Relaxed structures from a DFT study of these cases:
- Mo(C6H6)2 adsorbed on a full inhibitor layer of aniline (bound by aniline → C6H6N* + ½ H2; 2.0 per nm²) on bare W(110)
- the reaction Mo(C6H6)2 → C12H11Mo* + H* (by C-H scission) at a full inhibitor layer of aniline (bound by aniline → C6H6N* + ½ H2; 2.0 per nm²) on bare W(110)
- Mo(C6H6)2 adsorbed on a full inhibitor layer of aniline (bound by aniline → C6H6N* + ½ H2; 2.0 per nm²), less one molecule per cell, on bare W(110)
- the reaction Mo(C6H6)2 → C12H11Mo* + H* (by C-H scission) at a full inhibitor layer of aniline (bound by aniline → C6H6N* + ½ H2; 2.0 per nm²), less one molecule per cell, on bare W(110)

They can include metastable forms and reference structures, such as a clean host or a free molecule. Learned potentials proposed many of the starting structures, and made any amorphous part.

A slab (C30H30MoN3W84), relaxed in r2SCAN+rVV10 with the first 42 atoms held:
148
Lattice="12.9382 0 0 -5.9863 11.47 0 0 0 27.5" pbc="T T F"
W 3.862 0.273 6
W 11.586 0.819 6
W 6.373 1.365 6
W 1.159 1.912 6
W 8.883 2.458 6
W 3.669 3.004 6
W -1.545 3.55 6
W 6.179 4.096 6
W 0.965 4.643 6
W 8.69 5.189 6
W 3.476 5.735 6
W -1.738 6.281 6
W 5.986 6.827 6
W 0.772 7.374 6
W 8.497 7.92 6
W 3.283 8.466 6
W -1.931 9.012 6
W 5.793 9.558 6
W 0.579 10.104 6
W -4.635 10.651 6
W 3.09 11.197 6
W 0 0 8.235
W 7.724 0.546 8.235
W 2.51 1.092 8.235
W 10.235 1.639 8.235
W 5.021 2.185 8.235
W -0.193 2.731 8.235
W 7.531 3.277 8.235
W 2.317 3.823 8.235
W 10.042 4.37 8.235
W 4.828 4.916 8.235
W -0.386 5.462 8.235
W 7.338 6.008 8.235
W 2.124 6.554 8.235
W -3.09 7.101 8.235
W 4.635 7.647 8.235
W -0.579 8.193 8.235
W 7.145 8.739 8.235
W 1.931 9.285 8.235
W -3.283 9.832 8.235
W 4.441 10.378 8.235
W -0.772 10.924 8.235
W 6.377 1.341 10.448
W 8.87 2.475 10.441
W -1.715 6.274 10.45
W 3.851 0.262 10.5
W 11.591 0.832 10.478
W 1.174 1.907 10.504
W 3.689 3.008 10.508
W -1.562 3.547 10.477
W 6.183 4.081 10.466
W 0.943 4.63 10.454
W 8.692 5.215 10.458
W 3.478 5.723 10.481
W 5.965 6.815 10.487
W 0.775 7.379 10.454
W 8.48 7.947 10.453
W 3.298 8.484 10.47
W -1.954 8.994 10.483
W 5.794 9.582 10.496
W 0.573 10.088 10.465
W -4.639 10.664 10.479
W 3.101 11.208 10.474
W 7.509 3.272 12.531
W 7.692 0.53 12.603
W -0.429 5.453 12.639
W 2.142 6.581 12.577
W -3.098 7.005 12.624
W 7.15 8.723 12.598
W 1.984 9.285 12.622
W -0.727 10.865 12.597
W 2.558 1.048 12.708
W 10.162 1.655 12.69
W 5.036 2.135 12.688
W -0.185 2.753 12.75
W 2.234 3.924 12.716
W 10.081 4.373 12.7
W 7.371 5.971 12.651
W 4.677 7.64 12.661
W -0.503 8.151 12.672
W 4.466 10.379 12.698
W 0.019 0.025 12.757
W 4.961 4.887 12.82
W -3.274 9.864 12.799
N 3.756 1.841 14.404
N 9.944 3.093 14.446
N -0.547 6.894 14.412
C 8.664 7.149 14.546
C 3.775 3.255 14.642
C 2.614 5.434 14.576
C 3.998 6.047 14.574
C -1.829 7.479 14.613
C -4.416 8.633 14.587
C 10.922 2.123 14.738
C 10.447 0.75 14.811
C 2.518 3.971 14.827
C -2.955 6.587 14.774
H 4.052 7.122 14.839
C 5.471 11.159 14.757
C 0.315 1.411 14.892
C -0.62 2.518 14.902
H 9.061 2.879 14.903
H 7.821 6.551 14.927
C -1.965 8.919 14.874
C 12.848 0.038 14.966
C 5.033 3.866 14.998
H 7.545 8.974 14.962
C -3.285 9.461 14.998
C 5.12 5.27 15.072
H 1.856 5.991 15.138
H 0.15 7.17 15.101
H 1.559 9.056 15.058
H 5.181 10.176 15.14
H 4.126 1.277 15.165
H 1.325 1.616 15.227
H -2.805 5.609 15.216
H 9.519 0.545 15.336
H 5.862 3.24 15.311
H -1.143 9.434 15.365
H -0.405 3.389 15.516
H 5.976 5.757 15.516
H -5.42 10.818 15.475
H 0.394 11.206 15.526
H 1.815 3.608 15.572
H -3.437 10.352 15.593
C 1.838 9.645 15.942
C 1.151 10.85 16.224
H 3.38 8.259 16.59
C 2.864 9.188 16.804
H -1 7.282 17.102
C 7.47 0.131 17.376
H 6.939 1.049 17.601
H -2.093 9.43 17.727
C -0.634 7.843 17.954
Mo 0.977 9.479 18.048
C 3.205 9.944 17.952
C 2.512 11.147 18.241
C -1.261 9.06 18.315
H 0.951 6.432 18.42
H 3.978 9.591 18.624
C 0.461 7.355 18.709
H 8.746 0.241 19.132
C -0.801 9.788 19.439
H -1.274 10.724 19.711
C 0.921 8.081 19.836
C 0.287 9.295 20.202
H 1.765 7.717 20.409
H 0.647 9.856 21.056

A slab (C30H30MoN3W84), relaxed in r2SCAN+rVV10 with the first 42 atoms held:
148
Lattice="12.9382 0 0 -5.9863 11.47 0 0 0 27.5" pbc="T T F"
W 3.862 0.273 6
W 11.586 0.819 6
W 6.373 1.365 6
W 1.159 1.912 6
W 8.883 2.458 6
W 3.669 3.004 6
W -1.545 3.55 6
W 6.179 4.096 6
W 0.965 4.643 6
W 8.69 5.189 6
W 3.476 5.735 6
W -1.738 6.281 6
W 5.986 6.827 6
W 0.772 7.374 6
W 8.497 7.92 6
W 3.283 8.466 6
W -1.931 9.012 6
W 5.793 9.558 6
W 0.579 10.104 6
W -4.635 10.651 6
W 3.09 11.197 6
W 0 0 8.235
W 7.724 0.546 8.235
W 2.51 1.092 8.235
W 10.235 1.639 8.235
W 5.021 2.185 8.235
W -0.193 2.731 8.235
W 7.531 3.277 8.235
W 2.317 3.823 8.235
W 10.042 4.37 8.235
W 4.828 4.916 8.235
W -0.386 5.462 8.235
W 7.338 6.008 8.235
W 2.124 6.554 8.235
W -3.09 7.101 8.235
W 4.635 7.647 8.235
W -0.579 8.193 8.235
W 7.145 8.739 8.235
W 1.931 9.285 8.235
W -3.283 9.832 8.235
W 4.441 10.378 8.235
W -0.772 10.924 8.235
W 6.377 1.341 10.448
W 8.87 2.475 10.441
W -1.715 6.274 10.45
W 3.851 0.262 10.499
W 11.591 0.832 10.478
W 1.174 1.907 10.504
W 3.689 3.008 10.508
W -1.562 3.547 10.477
W 6.183 4.081 10.465
W 0.943 4.63 10.454
W 8.692 5.215 10.458
W 3.477 5.723 10.481
W 5.965 6.816 10.487
W 0.775 7.379 10.454
W 8.48 7.947 10.453
W 3.298 8.484 10.47
W -1.954 8.993 10.483
W 5.794 9.582 10.497
W 0.573 10.087 10.465
W -4.639 10.665 10.479
W 3.1 11.208 10.474
W 7.508 3.273 12.531
W 7.691 0.531 12.602
W -0.429 5.453 12.639
W 2.142 6.581 12.578
W -3.098 7.005 12.624
W 7.15 8.723 12.599
W 1.983 9.285 12.622
W -0.728 10.865 12.595
W 2.558 1.048 12.708
W 10.162 1.655 12.691
W 5.035 2.136 12.688
W -0.185 2.754 12.749
W 2.235 3.923 12.716
W 10.081 4.372 12.7
W 7.371 5.971 12.651
W 4.677 7.64 12.661
W -0.504 8.151 12.672
W 4.466 10.379 12.699
W 0.019 0.025 12.757
W 4.961 4.888 12.82
W -3.275 9.864 12.798
N 3.756 1.838 14.406
N 9.945 3.093 14.446
N -0.546 6.892 14.413
C 8.665 7.152 14.548
C 3.775 3.252 14.644
C 2.616 5.432 14.575
C 4 6.045 14.576
C -1.827 7.48 14.613
C -4.414 8.636 14.588
C 10.924 2.123 14.738
C 10.449 0.75 14.812
C 2.52 3.969 14.827
C -2.954 6.589 14.775
H 4.053 7.12 14.843
C 5.473 11.159 14.758
C 0.317 1.412 14.89
C -0.618 2.519 14.901
H 9.063 2.878 14.903
H 7.822 6.554 14.93
C -1.961 8.92 14.87
C 12.85 0.038 14.965
C 5.034 3.863 14.997
H 7.549 8.978 14.966
C -3.282 9.463 14.995
C 5.122 5.268 15.071
H 1.857 5.989 15.136
H 0.152 7.167 15.102
H 1.53 9.085 15.059
H 5.182 10.177 15.143
H 4.126 1.274 15.166
H 1.327 1.616 15.225
H -2.805 5.611 15.217
H 9.521 0.546 15.336
H 5.864 3.237 15.309
H -1.139 9.435 15.361
H -0.403 3.389 15.515
H 5.979 5.754 15.516
H -5.417 10.818 15.474
H 0.401 11.263 15.485
H 1.816 3.607 15.571
H -3.432 10.355 15.591
C 1.821 9.687 15.931
C 1.154 10.909 16.188
H 3.341 8.288 16.604
C 2.841 9.231 16.799
H -1.022 7.374 17.148
C 7.49 0.21 17.323
H 6.974 1.14 17.53
H -2.105 9.547 17.699
C 3.198 10.005 17.93
C -0.659 7.958 17.986
Mo 0.963 9.582 18.041
C 2.527 11.226 18.194
C -1.279 9.191 18.303
H 0.908 6.549 18.514
H 3.97 9.656 18.605
C 0.425 7.486 18.766
H 8.777 0.337 19.069
C -0.821 9.951 19.407
H -1.291 10.898 19.646
C 0.882 8.245 19.873
C 0.256 9.475 20.195
H 1.717 7.891 20.465
H 0.616 10.061 21.032

A slab (C30H30MoN3W84), relaxed in r2SCAN+rVV10 with the first 42 atoms held:
148
Lattice="12.9382 0 0 -5.9863 11.47 0 0 0 27.5" pbc="T T F"
W 3.862 0.273 6
W 11.586 0.819 6
W 6.373 1.365 6
W 1.159 1.912 6
W 8.883 2.458 6
W 3.669 3.004 6
W -1.545 3.55 6
W 6.179 4.096 6
W 0.965 4.643 6
W 8.69 5.189 6
W 3.476 5.735 6
W -1.738 6.281 6
W 5.986 6.827 6
W 0.772 7.374 6
W 8.497 7.92 6
W 3.283 8.466 6
W -1.931 9.012 6
W 5.793 9.558 6
W 0.579 10.104 6
W -4.635 10.651 6
W 3.09 11.197 6
W 0 0 8.235
W 7.724 0.546 8.235
W 2.51 1.092 8.235
W 10.235 1.639 8.235
W 5.021 2.185 8.235
W -0.193 2.731 8.235
W 7.531 3.277 8.235
W 2.317 3.823 8.235
W 10.042 4.37 8.235
W 4.828 4.916 8.235
W -0.386 5.462 8.235
W 7.338 6.008 8.235
W 2.124 6.554 8.235
W -3.09 7.101 8.235
W 4.635 7.647 8.235
W -0.579 8.193 8.235
W 7.145 8.739 8.235
W 1.931 9.285 8.235
W -3.283 9.832 8.235
W 4.441 10.378 8.235
W -0.772 10.924 8.235
W 6.382 1.371 10.439
W 6.162 4.08 10.449
W 0.94 4.642 10.448
W 8.496 7.944 10.436
W 3.853 0.261 10.497
W 11.583 0.825 10.499
W 1.165 1.891 10.494
W 8.87 2.452 10.487
W 3.677 3.002 10.474
W -1.569 3.545 10.479
W 8.68 5.193 10.463
W 3.463 5.731 10.456
W -1.711 6.276 10.454
W 5.961 6.813 10.467
W 0.775 7.381 10.466
W 3.292 8.473 10.48
W -1.946 8.995 10.482
W 5.809 9.57 10.463
W 0.584 10.111 10.473
W -4.625 10.666 10.477
W 3.101 11.203 10.489
W 5.015 2.1 12.646
W 2.23 3.865 12.633
W 7.38 6.027 12.588
W -3.097 6.997 12.625
W 4.707 7.615 12.643
W 7.149 8.707 12.584
W -0.777 10.846 12.599
W 7.672 0.543 12.727
W 2.577 1.103 12.741
W -0.205 2.726 12.717
W 7.491 3.335 12.731
W 10.115 4.362 12.696
W 4.782 4.903 12.731
W -0.403 5.474 12.654
W 2.168 6.579 12.665
W -0.493 8.183 12.669
W 2.023 9.303 12.694
W 4.531 10.328 12.675
W 10.151 1.621 12.756
W -3.292 9.857 12.789
W -5.945 11.436 12.779
H 6.476 4.772 13.611
C 6.681 1.996 14.423
N 3.751 2.172 14.384
N 10.256 3.123 14.411
N -0.596 6.952 14.399
C 11.244 2.14 14.581
C 3.579 3.61 14.563
C 8.629 7.15 14.551
C -1.882 7.507 14.607
C -4.454 8.631 14.582
H 5.655 2.211 14.734
Mo 2.909 11.085 14.707
C 5.653 11.147 14.744
C 0.567 1.332 14.752
C 7.489 3.191 14.758
C 2.201 3.934 14.79
C 1.814 5.316 14.777
C 4.189 5.994 14.778
C -2.99 6.6 14.786
C -0.321 2.497 14.852
C 4.601 4.598 14.887
C 2.769 6.381 14.855
H 7.777 6.554 14.916
C -2.022 8.941 14.871
H 7.5 8.97 14.94
C -5.87 11.445 14.937
C 10.69 0.803 14.99
H 9.459 2.989 15.026
C -3.336 9.473 14.999
C 7.058 0.714 15.143
H 1.595 1.48 15.075
H 0.091 7.191 15.11
H 6.202 0.024 15.195
H 3.97 1.667 15.244
H 0.824 5.483 15.176
H -2.824 5.625 15.227
H 4.892 6.715 15.203
H 5.402 10.186 15.208
H -1.196 9.473 15.333
H 1.654 3.256 15.419
H 5.511 4.327 15.412
H 2.524 7.209 15.5
H 1.272 8.872 15.48
H -5.249 10.775 15.508
H -0.146 3.293 15.571
H -3.481 10.356 15.606
H 3.719 8.944 15.748
H 10.293 0.914 16.028
C 7.91 3.377 16.051
H 8.37 4.311 16.369
C 1.693 9.162 16.446
C 7.613 0.986 16.48
C 3.085 9.282 16.57
C 7.936 2.252 16.918
H 7.592 0.186 17.207
H -0.201 9.271 17.463
C 0.875 9.383 17.552
C 3.642 9.663 17.796
H 8.292 2.375 17.937
H 4.718 9.757 17.892
C 1.436 9.737 18.771
C 2.82 9.892 18.888
H 0.801 9.9 19.634
H 3.252 10.177 19.839

A slab (C24H24MoN2W84), relaxed in r2SCAN+rVV10 with the first 42 atoms held:
135
Lattice="12.9382 0 0 -5.9863 11.47 0 0 0 27.5" pbc="T T F"
W 3.862 0.273 6
W 11.586 0.819 6
W 6.373 1.365 6
W 1.159 1.912 6
W 8.883 2.458 6
W 3.669 3.004 6
W -1.545 3.55 6
W 6.179 4.096 6
W 0.965 4.643 6
W 8.69 5.189 6
W 3.476 5.735 6
W -1.738 6.281 6
W 5.986 6.827 6
W 0.772 7.374 6
W 8.497 7.92 6
W 3.283 8.466 6
W -1.931 9.012 6
W 5.793 9.558 6
W 0.579 10.104 6
W -4.635 10.651 6
W 3.09 11.197 6
W 0 0 8.235
W 7.724 0.546 8.235
W 2.51 1.092 8.235
W 10.235 1.639 8.235
W 5.021 2.185 8.235
W -0.193 2.731 8.235
W 7.531 3.277 8.235
W 2.317 3.823 8.235
W 10.042 4.37 8.235
W 4.828 4.916 8.235
W -0.386 5.462 8.235
W 7.338 6.008 8.235
W 2.124 6.554 8.235
W -3.09 7.101 8.235
W 4.635 7.647 8.235
W -0.579 8.193 8.235
W 7.145 8.739 8.235
W 1.931 9.285 8.235
W -3.283 9.832 8.235
W 4.441 10.378 8.235
W -0.772 10.924 8.235
W 8.864 2.47 10.437
W 0.944 4.638 10.439
W 0.789 7.39 10.446
W -4.661 10.654 10.449
W 3.853 0.279 10.48
W 11.58 0.828 10.479
W 6.36 1.331 10.46
W 1.16 1.908 10.499
W 3.68 3.012 10.507
W -1.574 3.541 10.459
W 6.178 4.084 10.457
W 8.701 5.208 10.452
W 3.479 5.722 10.483
W -1.721 6.295 10.468
W 5.987 6.828 10.497
W 8.506 7.927 10.487
W 3.31 8.464 10.457
W -1.914 9.004 10.509
W 5.803 9.579 10.508
W 0.573 10.088 10.479
W 3.09 11.2 10.481
W 7.478 3.256 12.535
W 7.659 0.589 12.614
W 10.085 4.366 12.646
W -0.414 5.433 12.557
W 7.374 5.959 12.609
W 2.093 6.558 12.61
W 4.649 7.632 12.611
W 1.992 9.259 12.641
W -3.324 9.905 12.59
W 2.529 1.079 12.684
W 10.155 1.639 12.695
W 5.013 2.161 12.654
W -0.205 2.741 12.73
W 2.217 3.931 12.719
W -3.033 7.074 12.74
W 4.498 10.361 12.684
W 4.933 4.908 12.832
W -0.532 8.149 12.797
W 7.205 8.696 12.81
W -0.752 10.862 12.785
W -5.974 11.466 12.757
N 3.723 1.872 14.342
N 9.966 3.133 14.416
C 8.061 7.052 14.517
C 0.918 10.946 14.526
C 3.727 3.277 14.605
C 2.521 5.412 14.593
H 7.574 6.022 14.628
C 3.889 6.059 14.631
C 10.961 2.178 14.71
C 1.264 8.519 14.725
Mo -2.253 8.874 14.666
C 1.88 9.839 14.737
C 5.524 11.214 14.749
H 7.336 0.489 14.752
C 10.49 0.803 14.812
C 2.457 3.949 14.823
C 0.342 1.489 14.916
C -0.59 2.586 14.898
H 9.097 2.931 14.904
H -3.021 5.977 14.948
H 3.918 7.12 14.929
C -0.043 0.122 14.956
C 4.968 3.896 15.009
C -3.459 6.978 15.022
H 4.001 1.277 15.116
C 5.014 5.294 15.117
H 1.912 7.745 15.116
C 7.217 8.134 15.067
H 5.258 10.232 15.148
H 1.358 1.69 15.23
H 1.727 5.908 15.157
H 6.169 7.872 15.206
C -0.415 10.802 15.173
H 5.799 3.281 15.337
C -0.102 8.389 15.345
H -5.308 10.886 15.329
H 9.594 0.616 15.398
H 2.72 10.019 15.403
H -0.382 3.475 15.485
H 5.214 0.24 15.649
H 1.78 3.571 15.585
H 5.857 5.792 15.574
H -0.209 7.475 15.926
C -0.661 9.585 15.923
C 7.756 8.894 16.163
C -3.06 7.662 16.256
C -3.94 8.685 16.722
H 7.095 9.597 16.658
H -2.368 7.178 16.938
H -0.987 9.614 16.96
H -3.666 9.245 17.61

A slab (C24H24MoN2W84), relaxed in r2SCAN+rVV10 with the first 42 atoms held:
135
Lattice="12.9382 0 0 -5.9863 11.47 0 0 0 27.5" pbc="T T F"
W 3.862 0.273 6
W 11.586 0.819 6
W 6.373 1.365 6
W 1.159 1.912 6
W 8.883 2.458 6
W 3.669 3.004 6
W -1.545 3.55 6
W 6.179 4.096 6
W 0.965 4.643 6
W 8.69 5.189 6
W 3.476 5.735 6
W -1.738 6.281 6
W 5.986 6.827 6
W 0.772 7.374 6
W 8.497 7.92 6
W 3.283 8.466 6
W -1.931 9.012 6
W 5.793 9.558 6
W 0.579 10.104 6
W -4.635 10.651 6
W 3.09 11.197 6
W 0 0 8.235
W 7.724 0.546 8.235
W 2.51 1.092 8.235
W 10.235 1.639 8.235
W 5.021 2.185 8.235
W -0.193 2.731 8.235
W 7.531 3.277 8.235
W 2.317 3.823 8.235
W 10.042 4.37 8.235
W 4.828 4.916 8.235
W -0.386 5.462 8.235
W 7.338 6.008 8.235
W 2.124 6.554 8.235
W -3.09 7.101 8.235
W 4.635 7.647 8.235
W -0.579 8.193 8.235
W 7.145 8.739 8.235
W 1.931 9.285 8.235
W -3.283 9.832 8.235
W 4.441 10.378 8.235
W -0.772 10.924 8.235
W 0.943 4.638 10.443
W 0.787 7.382 10.445
W 3.302 8.449 10.438
W 3.849 0.267 10.505
W 11.592 0.83 10.456
W 6.361 1.343 10.462
W 1.167 1.914 10.481
W 8.877 2.484 10.452
W 3.689 3.009 10.506
W -1.571 3.537 10.465
W 6.187 4.091 10.457
W 8.702 5.221 10.468
W 3.48 5.718 10.484
W -1.735 6.281 10.485
W 5.989 6.827 10.491
W 8.512 7.941 10.484
W -1.925 9.011 10.534
W 5.788 9.577 10.459
W 0.567 10.091 10.477
W -4.656 10.654 10.457
W 3.085 11.197 10.463
W 7.658 0.592 12.599
W 7.522 3.279 12.551
W -0.401 5.448 12.559
W 7.377 6.006 12.632
W 2.116 6.55 12.62
W 4.665 7.634 12.615
W 2.009 9.246 12.621
W 4.418 10.362 12.608
W -0.008 0.052 12.717
W 2.5 1.085 12.69
W 10.178 1.584 12.665
W 5.001 2.175 12.676
W -0.186 2.765 12.717
W 2.23 3.915 12.707
W -3.061 7.12 12.747
W 7.132 8.747 12.722
W -3.331 9.934 12.706
W 10.054 4.339 12.782
W 4.975 4.909 12.816
W -0.494 8.123 12.764
W -0.746 10.849 12.791
N 3.712 1.793 14.37
C 8.212 7.295 14.476
C 0.964 10.918 14.506
C 10.918 0.285 14.578
C 3.754 3.191 14.637
C 2.574 5.358 14.601
C 3.943 5.999 14.635
C 10.904 2.757 14.739
C 1.434 8.483 14.728
Mo -2.027 8.998 14.709
C 1.972 9.837 14.703
C 12.36 0.222 14.843
H 7.373 0.453 14.756
C 10.173 1.519 14.844
C 2.503 3.893 14.816
N 10.238 3.994 14.806
H 7.558 6.431 14.762
C 7.632 8.638 14.811
C 0.109 1.488 14.872
C -0.579 2.757 14.881
H 4.418 10.831 14.882
C 5.015 3.807 14.965
H -2.926 6.095 15.018
H 3.994 7.052 14.959
H 4.039 1.181 15.111
C 5.078 5.216 15.077
C -3.334 7.104 15.065
H 2.142 7.762 15.119
H 1.784 5.86 15.163
H 1.121 1.488 15.265
H 9.213 1.507 15.344
H 5.849 3.193 15.289
C -4.208 9.564 15.289
H -4.461 10.613 15.334
C -0.321 10.721 15.254
H -0.161 3.593 15.433
H 9.405 3.957 15.385
C 0.094 8.311 15.362
H 2.795 10.062 15.372
H 1.798 3.495 15.538
H 5.92 5.698 15.549
H 6.78 8.585 15.501
H 6.708 10.907 15.508
H 5.315 0.14 15.775
H -0.01 7.381 15.919
C -0.431 9.494 16.009
C -3.016 7.765 16.315
C -3.462 9.085 16.436
H -0.749 9.488 17.047
H -2.422 7.265 17.071
H -3.233 9.698 17.302

A slab (C12H12N2W84), relaxed in r2SCAN+rVV10 with the first 42 atoms held:
110
Lattice="12.9382 0 0 -5.9863 11.47 0 0 0 22.5" pbc="T T F"
W 3.862 0.273 6
W 11.586 0.819 6
W 6.373 1.365 6
W 1.159 1.912 6
W 8.883 2.458 6
W 3.669 3.004 6
W -1.545 3.55 6
W 6.179 4.096 6
W 0.965 4.643 6
W 8.69 5.189 6
W 3.476 5.735 6
W -1.738 6.281 6
W 5.986 6.827 6
W 0.772 7.374 6
W 8.497 7.92 6
W 3.283 8.466 6
W -1.931 9.012 6
W 5.793 9.558 6
W 0.579 10.104 6
W -4.635 10.651 6
W 3.09 11.197 6
W 0 0 8.235
W 7.724 0.546 8.235
W 2.51 1.092 8.235
W 10.235 1.639 8.235
W 5.021 2.185 8.235
W -0.193 2.731 8.235
W 7.531 3.277 8.235
W 2.317 3.823 8.235
W 10.042 4.37 8.235
W 4.828 4.916 8.235
W -0.386 5.462 8.235
W 7.338 6.008 8.235
W 2.124 6.554 8.235
W -3.09 7.101 8.235
W 4.635 7.647 8.235
W -0.579 8.193 8.235
W 7.145 8.739 8.235
W 1.931 9.285 8.235
W -3.283 9.832 8.235
W 4.441 10.378 8.235
W -0.772 10.924 8.235
W 6.387 1.357 10.445
W 3.865 0.287 10.49
W 11.608 0.818 10.464
W 1.177 1.913 10.501
W 8.892 2.483 10.467
W 3.686 3.015 10.507
W -1.566 3.539 10.475
W 6.184 4.084 10.461
W 0.936 4.637 10.451
W 8.685 5.205 10.454
W 3.464 5.729 10.479
W -1.759 6.267 10.474
W 5.966 6.816 10.488
W 0.766 7.387 10.453
W 8.492 7.926 10.474
W 3.286 8.463 10.473
W -1.932 9.015 10.463
W 5.803 9.564 10.493
W 0.582 10.101 10.465
W -4.62 10.663 10.469
W 3.101 11.197 10.471
W 7.703 0.542 12.599
W 7.538 3.269 12.55
W -0.432 5.482 12.569
W 7.379 6.017 12.625
W 2.09 6.588 12.623
W -3.093 7.118 12.628
W -0.586 8.184 12.624
W 7.148 8.723 12.63
W 1.934 9.284 12.631
W -3.263 9.838 12.626
W -0.745 10.878 12.607
W 0.032 0.032 12.746
W 2.548 1.053 12.722
W 10.23 1.592 12.662
W 5.043 2.15 12.683
W -0.168 2.769 12.743
W 2.228 3.926 12.717
W 4.653 7.637 12.677
W 4.398 10.334 12.657
W 4.965 4.887 12.786
W 10.035 4.37 12.852
N 3.781 1.833 14.402
C 10.972 0.228 14.588
C 2.657 5.419 14.584
C 4.033 6.045 14.569
C 10.944 2.699 14.735
C 3.824 3.241 14.654
C 10.212 1.459 14.839
N 10.265 3.941 14.777
C 2.572 3.957 14.823
C 12.413 0.169 14.881
C 0.158 1.432 14.921
C -0.536 2.699 14.907
H 4.077 7.109 14.88
H 4.434 10.772 14.865
C 5.087 3.86 14.966
C 5.18 5.269 15.018
H 4.16 1.248 15.14
H 1.888 5.984 15.123
H 1.171 1.438 15.309
H 9.24 1.43 15.318
H 5.926 3.24 15.268
H 6.053 5.763 15.426
H -0.122 3.54 15.453
H 6.814 10.815 15.47
H 1.872 3.571 15.557
H 9.795 4.198 15.634

A slab (C24H24MoN2W84), relaxed in r2SCAN+rVV10 with the first 42 atoms held:
135
Lattice="12.9382 0 0 -5.9863 11.47 0 0 0 27.5" pbc="T T F"
W 3.862 0.273 6
W 11.586 0.819 6
W 6.373 1.365 6
W 1.159 1.912 6
W 8.883 2.458 6
W 3.669 3.004 6
W -1.545 3.55 6
W 6.179 4.096 6
W 0.965 4.643 6
W 8.69 5.189 6
W 3.476 5.735 6
W -1.738 6.281 6
W 5.986 6.827 6
W 0.772 7.374 6
W 8.497 7.92 6
W 3.283 8.466 6
W -1.931 9.012 6
W 5.793 9.558 6
W 0.579 10.104 6
W -4.635 10.651 6
W 3.09 11.197 6
W 0 0 8.235
W 7.724 0.546 8.235
W 2.51 1.092 8.235
W 10.235 1.639 8.235
W 5.021 2.185 8.235
W -0.193 2.731 8.235
W 7.531 3.277 8.235
W 2.317 3.823 8.235
W 10.042 4.37 8.235
W 4.828 4.916 8.235
W -0.386 5.462 8.235
W 7.338 6.008 8.235
W 2.124 6.554 8.235
W -3.09 7.101 8.235
W 4.635 7.647 8.235
W -0.579 8.193 8.235
W 7.145 8.739 8.235
W 1.931 9.285 8.235
W -3.283 9.832 8.235
W 4.441 10.378 8.235
W -0.772 10.924 8.235
W 8.864 2.477 10.434
W 0.953 4.633 10.445
W 0.799 7.384 10.448
W 3.303 8.456 10.441
W 3.844 0.263 10.504
W 11.578 0.836 10.468
W 6.351 1.335 10.464
W 1.159 1.904 10.494
W 3.684 3.002 10.516
W -1.566 3.541 10.453
W 6.181 4.087 10.458
W 8.697 5.219 10.458
W 3.482 5.727 10.493
W -1.709 6.292 10.457
W 5.981 6.825 10.508
W 8.504 7.937 10.491
W -1.92 9.009 10.532
W 5.784 9.576 10.478
W 0.565 10.089 10.481
W -4.651 10.654 10.465
W 3.077 11.205 10.462
W 7.487 3.276 12.533
W -0.386 5.421 12.545
W 7.652 0.597 12.598
W 10.102 4.372 12.64
W 2.14 6.546 12.627
W 2.021 9.25 12.615
W 4.453 10.394 12.612
W 12.92 0.026 12.746
W 2.508 1.045 12.683
W 10.137 1.652 12.681
W 4.988 2.167 12.686
W -0.207 2.731 12.749
W 2.232 3.906 12.71
W 7.424 5.971 12.657
W -3.011 7.026 12.704
W 4.717 7.63 12.669
W 7.149 8.775 12.716
W -3.316 9.867 12.705
W 4.992 4.922 12.838
W -0.476 8.111 12.768
W -0.736 10.824 12.803
H 5.868 8.237 14.015
N 3.694 1.753 14.376
N 9.949 3.224 14.427
C 8.523 7.127 14.459
C -4.453 8.664 14.455
C 0.981 10.903 14.499
C 2.591 5.33 14.613
H 7.369 0.458 14.721
C 10.888 2.221 14.725
C 3.739 3.147 14.652
C 3.959 5.96 14.672
C 1.429 8.484 14.711
C 1.988 9.829 14.702
C 5.277 11.248 14.706
C 10.326 0.889 14.819
C 2.5 3.867 14.824
H 7.596 6.605 14.807
Mo -2.077 8.803 14.757
C 12.659 0.045 14.946
C 0.222 1.38 14.931
C -0.637 2.546 14.908
H 9.064 3.056 14.901
C 5.013 3.752 14.958
H 4.005 7 15.017
H 4.028 1.139 15.112
C 5.097 5.162 15.085
H -2.803 5.706 15.114
H 2.118 7.745 15.104
H 4.959 10.265 15.066
H 1.796 5.84 15.161
C -3.176 6.725 15.186
C -0.32 10.722 15.198
H 1.239 1.512 15.283
H 5.84 3.126 15.276
C 0.072 8.311 15.337
H 9.403 0.752 15.373
H 2.829 10.052 15.351
H 7.233 10.731 15.409
H -0.383 3.403 15.527
H 1.768 3.482 15.526
H 5.945 5.627 15.565
H 5.297 0.148 15.691
C -4.097 9.335 15.686
H -4.244 10.397 15.821
H 0.015 7.402 15.933
C -0.48 9.501 15.962
C -2.828 7.402 16.398
C -3.355 8.673 16.688
H -0.702 9.529 17.025
H -2.126 6.935 17.079
H -3.09 9.185 17.604
